Relaxed structures: SrMg2Ir4Si4

A uniaxial stress strained SrMg2Ir4Si4 along [100]. Positive strain is tensile. Indices refer to the conventional cell of the ordered crystal (I-42m). The atoms and the rest of the lattice relaxed, so that the only stress is the imposed one.

SrMg2Ir4Si4 (I-42m), -1% uniaxial strain along [100], relaxed in r2SCAN (VASP):
{"group": "I222", "cell": {"a": 6.922, "b": 7.003, "c": 8.088}, "sites": [["Ir", "8k", 0.1514, 0.1502, 0.3815], ["Mg", "2b", 0, 0.5, 0.5], ["Mg", "2d", 0, 0.5, 0], ["Si", "8k", 0.1873, 0.186, 0.6804], ["Sr", "2a", 0, 0, 0]]}

SrMg2Ir4Si4 (I-42m), -1% uniaxial strain along [100], relaxed in PBEsol (VASP):
{"group": "I222", "cell": {"a": 6.904, "b": 6.985, "c": 8.071}, "sites": [["Ir", "8k", 0.1506, 0.1495, 0.382], ["Mg", "2b", 0, 0.5, 0.5], ["Mg", "2d", 0, 0.5, 0], ["Si", "8k", 0.1877, 0.1864, 0.6812], ["Sr", "2a", 0, 0, 0]]}

SrMg2Ir4Si4 (I-42m), -2% uniaxial strain along [100], relaxed in r2SCAN (VASP):
{"group": "I222", "cell": {"a": 6.852, "b": 7.015, "c": 8.118}, "sites": [["Ir", "8k", 0.1524, 0.1502, 0.3821], ["Mg", "2b", 0, 0.5, 0.5], ["Mg", "2d", 0, 0.5, 0], ["Si", "8k", 0.1882, 0.1855, 0.6806], ["Sr", "2a", 0, 0, 0]]}

SrMg2Ir4Si4 (I-42m), -2% uniaxial strain along [100], relaxed in PBEsol (VASP):
{"group": "I222", "cell": {"a": 6.835, "b": 6.997, "c": 8.101}, "sites": [["Ir", "8k", 0.1516, 0.1494, 0.3827], ["Mg", "2b", 0, 0.5, 0.5], ["Mg", "2d", 0, 0.5, 0], ["Si", "8k", 0.1887, 0.1858, 0.6814], ["Sr", "2a", 0, 0, 0]]}

SrMg2Ir4Si4 (I-42m), -3% uniaxial strain along [100], relaxed in r2SCAN (VASP):
{"group": "I222", "cell": {"a": 6.782, "b": 7.026, "c": 8.147}, "sites": [["Ir", "8k", 0.1534, 0.1502, 0.3827], ["Mg", "2b", 0, 0.5, 0.5], ["Mg", "2d", 0, 0.5, 0], ["Si", "8k", 0.1891, 0.1849, 0.6808], ["Sr", "2a", 0, 0, 0]]}

SrMg2Ir4Si4 (I-42m), -3% uniaxial strain along [100], relaxed in PBEsol (VASP):
{"group": "I222", "cell": {"a": 6.765, "b": 7.008, "c": 8.131}, "sites": [["Ir", "8k", 0.1526, 0.1494, 0.3834], ["Mg", "2b", 0, 0.5, 0.5], ["Mg", "2d", 0, 0.5, 0], ["Si", "8k", 0.1897, 0.1852, 0.6816], ["Sr", "2a", 0, 0, 0]]}

SrMg2Ir4Si4 (I-42m), -3% uniaxial strain along [100], other dimensions held, relaxed in r2SCAN (VASP):
{"group": "I222", "cell": {"a": 6.782, "b": 6.992, "c": 8.06}, "sites": [["Ir", "8k", 0.1529, 0.15, 0.3821], ["Mg", "2b", 0, 0.5, 0.5], ["Mg", "2d", 0, 0.5, 0], ["Si", "8k", 0.1891, 0.1854, 0.6807], ["Sr", "2a", 0, 0, 0]]}

SrMg2Ir4Si4 (I-42m), -3% uniaxial strain along [100], other dimensions held, relaxed in PBEsol (VASP):
{"group": "I222", "cell": {"a": 6.765, "b": 6.974, "c": 8.04}, "sites": [["Ir", "8k", 0.1522, 0.1493, 0.3827], ["Mg", "2b", 0, 0.5, 0.5], ["Mg", "2d", 0, 0.5, 0], ["Si", "8k", 0.1896, 0.1856, 0.6814], ["Sr", "2a", 0, 0, 0]]}
